Relaxed surfaces of NiSSe (Imma)

Miller indices refer to the conventional cell with roughly a = 7.1 Å, b = 6.7 Å, c = 9.6 Å. A slab's termination, or an adsorbate's site, needn't be the most stable one. Unless it was free, the lattice is the bulk crystal's, which may come from another functional.

A (110) slab (12 Ni, 12 S and 12 Se atoms), relaxed in r2SCAN:
36
Lattice="6.8034 0 0 0.075 6.803 0 0 0 26.379" pbc="T T F"
S 6.239 0.135 6.459
Se 4.008 0.162 6.454
Se 0.159 3.521 7.23
Ni 5.282 1.922 7.311
Ni 5.32 5.167 7.301
S 3.855 3.558 7.366
S 5.4 5.116 9.548
Ni 0.284 3.663 9.622
Ni 3.697 3.665 9.625
Se 1.986 5.341 9.62
Se 5.394 1.996 9.704
S 1.984 2.208 9.758
S 3.549 3.772 11.85
Se 3.738 0.361 12.005
Ni 2.079 2.082 12.001
Se 0.418 3.797 11.979
Ni 2.112 5.477 12.002
S 0.608 0.389 12.14
S 2.189 1.953 14.239
Ni 0.479 0.5 14.378
Ni 3.887 0.504 14.377
Se 5.586 2.18 14.4
Se 2.257 5.625 14.374
S 5.651 5.851 14.529
S 0.354 0.596 16.621
Se 0.604 3.987 16.675
Se 4.025 0.629 16.759
Ni 5.722 2.312 16.757
S 4.287 4.015 16.831
Ni 5.757 5.702 16.754
S 5.863 5.543 19.013
Se 5.865 2.436 19.149
Ni 0.679 4.098 19.068
Ni 4.238 4.096 19.078
S 2.456 3.122 19.92
Se 2.453 5.353 19.925

A (101) slab (16 Ni, 16 S and 16 Se atoms), relaxed in r2SCAN with the first 16 atoms held:
48
Lattice="6.8034 0 0 0.419 11.5318 0 0 0 25.365" pbc="T T F"
Ni 6.691 5.588 11.254
Ni 3.499 11.353 11.254
Se 1.39 0.713 12.683
Se 6.549 3.683 12.683
Se 5.002 6.479 12.683
Se 3.357 9.449 12.683
S 4.516 0.617 12.777
S 1.324 6.383 12.777
S 3.154 3.629 12.975
S 6.765 9.395 12.975
Ni 3.042 1.684 14.1
Ni 1.446 4.567 14.1
Ni 4.848 4.567 14.1
Ni 6.653 7.45 14.1
Ni 1.656 10.333 14.1
Ni 5.057 10.333 14.1
Se 6.597 0.568 6.841
Se 2.37 8.184 6.821
S 0.99 2.45 7.009
S 4.607 8.172 6.99
S 6.809 5.646 7.339
S 3.69 11.463 7.414
Ni 4.947 0.836 8.534
Ni 1.523 0.851 8.517
Ni 6.724 3.724 8.504
Ni 1.681 6.612 8.493
Ni 5.134 6.601 8.501
Ni 3.544 9.467 8.508
S 3.403 7.438 9.61
S 6.575 1.827 9.654
S 5.252 4.794 9.719
S 2.041 10.533 9.746
Se 3.256 1.73 9.844
Se 1.643 4.781 9.879
Se 6.82 7.636 9.916
Se 5.239 10.317 9.878
S 6.552 5.517 15.218
S 3.338 11.255 15.202
Se 5.006 2.535 15.317
Se 6.831 11.527 15.345
S 1.519 2.725 15.427
S 5.086 8.467 15.388
Se 3.167 5.135 15.726
Se 1.248 8.599 15.725
Ni 3.242 2.969 16.629
Ni 6.224 9.775 16.612
Se 3.633 1.433 18.28
Se 5.178 10.936 18.28

A (001) slab (12 Ni, 12 S and 12 Se atoms), relaxed in r2SCAN with the first 12 atoms held:
36
Lattice="6.5906 0 0 0 7.0822 0 0 0 26.1155" pbc="T T F"
Se 0.05 0 11.792
Se 3.245 0 11.792
Ni 1.648 1.771 11.783
Se 0.05 3.541 11.774
Se 3.245 3.541 11.774
Ni 1.648 5.312 11.783
S 1.648 1.523 14.009
S 1.648 5.559 14.009
Ni 0 0 14.175
Ni 3.295 0 14.175
S 4.943 1.523 14.341
S 4.943 5.559 14.341
Se 3.74 0 6.386
Se 6.146 0 6.386
Se 3.37 3.541 7.007
Se 6.516 3.541 7.007
Ni 4.943 1.838 7.146
Ni 4.943 5.244 7.146
S 4.943 2.021 9.358
Ni 3.298 3.541 9.417
Ni 6.588 3.541 9.417
S 4.943 5.061 9.358
S 1.648 2.012 9.545
S 1.648 5.07 9.545
Se 3.366 3.541 16.409
Se 6.52 3.541 16.409
Ni 4.943 1.781 16.543
Ni 4.943 5.301 16.543
Se 3.351 0 16.582
Se 6.535 0 16.582
Ni 0.019 3.541 18.693
Ni 3.276 3.541 18.693
S 1.648 2.103 18.803
S 4.943 2.06 18.814
S 1.648 4.979 18.803
S 4.943 5.023 18.814

A (013) slab (16 Ni, 16 S and 16 Se atoms), relaxed in r2SCAN with the first 19 atoms held:
48
Lattice="7.0822 0 0 -3.5411 10.9826 0 0 0 25.4637" pbc="T T F"
S 2.018 2.438 10.997
S 5.064 2.438 10.997
Se 0 7.905 11.16
Se 3.541 7.898 11.176
Ni 3.541 3.848 11.864
Ni -1.771 9.34 11.864
Ni 1.771 9.34 11.864
Se 0 10.782 12.552
Se 3.541 10.774 12.568
S 2.018 5.259 12.732
S 5.064 5.259 12.732
Ni 3.541 6.815 13.3
S -2.018 8.37 13.868
S 2.018 8.37 13.868
Se 0 2.848 14.047
Se 3.541 2.855 14.031
Ni 1.771 4.289 14.735
Ni 5.312 4.289 14.735
Ni 3.541 9.781 14.735
S -0.311 8.015 6.948
S -1.242 4.504 7.141
Se 0.028 2.679 7.63
Ni -0.134 6.101 8.028
S 1.409 7.63 7.989
Se 3.502 2.061 8.287
Ni 1.767 3.431 9.053
Ni 5.286 3.498 9.07
Ni 0.059 8.96 9.066
Se 3.499 4.892 9.729
S -1.521 10.276 9.793
Se 0.097 4.82 9.876
S 1.549 10.363 9.885
Ni 3.53 0.897 10.415
Se -0.001 5.843 15.061
Se 3.539 5.745 15.436
S 1.507 0.263 15.504
S 5.578 0.262 15.511
Ni 0.002 1.78 16.177
S 1.404 3.448 16.81
S 5.674 3.443 16.803
Se 0 8.732 16.861
Se 3.543 8.755 16.958
Ni -0.004 5.052 17.2
Ni -1.77 10.221 17.449
Ni 1.77 10.22 17.452
Se 3.544 0.508 18.193
S -0.008 6.946 18.211
Se 0.003 0.573 18.266
